Relaxed surfaces of Sc2NbNi9 (P4/mmm)

Miller indices refer to the conventional cell with roughly a = 3.7 Å, c = 11.1 Å. A slab's termination, or an adsorbate's site, needn't be the most stable one. Unless it was free, the lattice is the bulk crystal's, which may come from another functional.

A (113) slab (4 Nb, 36 Ni and 8 Sc atoms), relaxed in RPBE:
48
Lattice="5.2705 0 0 2.6353 13.732 0 0 0 21.4557" pbc="T T F"
Sc 5.271 3.054 7.311
Sc 2.635 7.645 7.332
Ni 1.334 0.702 7.593
Ni 3.937 0.702 7.593
Ni 2.635 3.032 7.584
Ni 1.343 5.333 7.564
Ni 3.928 5.333 7.564
Ni 5.271 7.693 7.608
Ni 3.967 10.002 7.587
Ni 6.574 10.002 7.587
Ni 2.635 12.219 7.572
Nb 5.271 12.238 7.63
Ni 5.271 1.552 9.603
Ni 1.281 3.797 9.601
Ni 3.99 3.797 9.601
Sc 5.271 6.096 9.63
Ni 2.635 6.216 9.595
Nb 2.635 10.71 9.601
Sc 2.635 1.537 9.719
Ni 3.935 8.47 9.658
Ni 6.606 8.47 9.658
Ni 5.271 10.703 9.684
Ni 3.965 12.916 9.666
Ni 6.576 12.916 9.666
Sc 2.635 4.609 11.737
Sc 5.271 0.05 11.826
Ni 3.941 6.962 11.79
Ni 6.6 6.962 11.79
Ni 2.635 9.175 11.771
Ni 3.971 11.408 11.798
Ni 6.57 11.408 11.798
Ni 1.281 2.349 11.855
Ni 3.99 2.349 11.855
Ni 5.271 4.594 11.852
Nb 5.271 9.169 11.855
Ni 5.271 13.662 11.861
Nb 2.635 7.64 13.826
Ni 2.635 12.185 13.848
Ni 1.343 0.813 13.891
Ni 3.928 0.813 13.891
Ni 2.635 3.114 13.872
Ni 1.334 5.444 13.863
Ni 3.937 5.444 13.863
Ni 5.271 7.659 13.884
Ni 3.938 9.876 13.868
Ni 6.603 9.876 13.868
Sc 5.271 3.093 14.145
Sc 5.271 12.233 14.124

A (113) slab with H added as an adsorbate (1 H, 4 Nb, 36 Ni and 8 Sc atoms), relaxed in RPBE with the first 24 atoms held:
49
Lattice="5.2705 0 0 2.6353 13.732 0 0 0 21.4557" pbc="T T F"
Sc 5.271 3.054 6.061
Sc 2.635 7.645 6.082
Ni 1.334 0.702 6.343
Ni 3.937 0.702 6.343
Ni 2.635 3.032 6.334
Ni 1.343 5.333 6.314
Ni 3.928 5.333 6.314
Ni 3.967 10.002 6.337
Ni 6.574 10.002 6.337
Ni 2.635 12.219 6.322
Ni 5.271 7.693 6.358
Nb 5.271 12.238 6.38
Ni 2.635 6.216 8.345
Ni 5.271 1.552 8.353
Ni 1.281 3.797 8.351
Ni 3.99 3.797 8.351
Sc 5.271 6.096 8.38
Ni 3.935 8.47 8.408
Ni 6.606 8.47 8.408
Nb 2.635 10.71 8.351
Ni 5.271 10.703 8.434
Ni 3.965 12.916 8.416
Ni 6.576 12.916 8.416
Sc 2.635 1.537 8.469
Sc 2.635 4.606 10.491
Ni 3.943 6.961 10.539
Ni 6.598 6.961 10.539
Ni 2.635 9.169 10.517
Sc 5.271 0.054 10.571
Ni 1.281 2.343 10.608
Ni 3.99 2.343 10.608
Ni 5.271 4.591 10.599
Nb 5.271 9.174 10.61
Ni 3.966 11.411 10.551
Ni 6.575 11.411 10.551
Ni 5.271 13.672 10.617
Ni 2.635 3.099 12.618
Ni 1.332 5.442 12.614
Ni 3.939 5.442 12.614
Nb 2.635 7.632 12.574
Ni 5.271 7.657 12.633
Ni 3.933 9.875 12.619
Ni 6.608 9.875 12.619
Ni 2.635 12.205 12.627
Ni 1.326 0.794 12.668
Ni 3.945 0.794 12.668
Sc 5.271 3.104 12.881
Sc 5.271 12.211 12.853
H 0 0.003 13.466

A (113) slab with H added as an adsorbate (1 H, 4 Nb, 36 Ni and 8 Sc atoms), relaxed in RPBE with the first 24 atoms held:
49
Lattice="5.2705 0 0 2.6353 13.732 0 0 0 21.4557" pbc="T T F"
Sc 5.271 3.054 6.061
Sc 2.635 7.645 6.082
Ni 1.334 0.702 6.343
Ni 3.937 0.702 6.343
Ni 2.635 3.032 6.334
Ni 1.343 5.333 6.314
Ni 3.928 5.333 6.314
Ni 3.967 10.002 6.337
Ni 6.574 10.002 6.337
Ni 2.635 12.219 6.322
Ni 5.271 7.693 6.358
Nb 5.271 12.238 6.38
Ni 2.635 6.216 8.345
Ni 5.271 1.552 8.353
Ni 1.281 3.797 8.351
Ni 3.99 3.797 8.351
Sc 5.271 6.096 8.38
Ni 3.935 8.47 8.408
Ni 6.606 8.47 8.408
Nb 2.635 10.71 8.351
Ni 5.271 10.703 8.434
Ni 3.965 12.916 8.416
Ni 6.576 12.916 8.416
Sc 2.635 1.537 8.469
Sc 2.635 4.61 10.487
Ni 3.941 6.96 10.538
Ni 6.6 6.96 10.538
Ni 2.635 9.17 10.518
Ni 3.97 11.409 10.548
Ni 6.571 11.409 10.548
Sc 5.271 0.053 10.582
Ni 1.286 2.342 10.604
Ni 3.984 2.342 10.604
Ni 5.271 4.59 10.595
Nb 5.271 9.169 10.607
Ni 5.271 13.678 10.638
Ni 2.635 3.133 12.612
Ni 1.331 5.442 12.615
Ni 3.939 5.442 12.615
Nb 2.635 7.627 12.576
Ni 5.271 7.65 12.632
Ni 3.936 9.861 12.62
Ni 6.605 9.861 12.62
Ni 2.635 12.153 12.591
Ni 1.33 0.785 12.68
Ni 3.941 0.785 12.68
Sc 5.271 3.093 12.87
Sc 5.271 12.201 12.864
H 5.271 0.996 13.664

A (113) slab with H added as an adsorbate (1 H, 4 Nb, 36 Ni and 8 Sc atoms), relaxed in RPBE with the first 24 atoms held:
49
Lattice="5.2705 0 0 2.6353 13.732 0 0 0 21.4557" pbc="T T F"
Sc 5.271 3.054 6.061
Sc 2.635 7.645 6.082
Ni 1.334 0.702 6.343
Ni 3.937 0.702 6.343
Ni 2.635 3.032 6.334
Ni 1.343 5.333 6.314
Ni 3.928 5.333 6.314
Ni 3.967 10.002 6.337
Ni 6.574 10.002 6.337
Ni 2.635 12.219 6.322
Ni 5.271 7.693 6.358
Nb 5.271 12.238 6.38
Ni 2.635 6.216 8.345
Ni 5.271 1.552 8.353
Ni 1.281 3.797 8.351
Ni 3.99 3.797 8.351
Sc 5.271 6.096 8.38
Ni 3.935 8.47 8.408
Ni 6.606 8.47 8.408
Nb 2.635 10.71 8.351
Ni 5.271 10.703 8.434
Ni 3.965 12.916 8.416
Ni 6.576 12.916 8.416
Sc 2.635 1.537 8.469
Sc 2.635 4.604 10.495
Ni 3.936 6.958 10.547
Ni 6.605 6.958 10.547
Ni 2.635 9.179 10.512
Ni 3.971 11.405 10.548
Ni 6.57 11.405 10.548
Sc 5.271 0.049 10.574
Ni 1.28 2.347 10.597
Ni 3.991 2.347 10.597
Ni 5.271 4.598 10.627
Nb 5.271 9.165 10.607
Ni 5.271 13.656 10.608
Ni 1.338 0.791 12.639
Ni 3.933 0.791 12.639
Ni 2.635 3.061 12.602
Ni 1.32 5.428 12.638
Ni 3.95 5.428 12.638
Nb 2.635 7.662 12.578
Ni 5.271 7.669 12.633
Ni 3.935 9.877 12.62
Ni 6.606 9.877 12.62
Ni 2.635 12.182 12.598
Sc 5.271 3.066 12.879
Sc 5.271 12.232 12.875
H 2.635 5.811 13.628
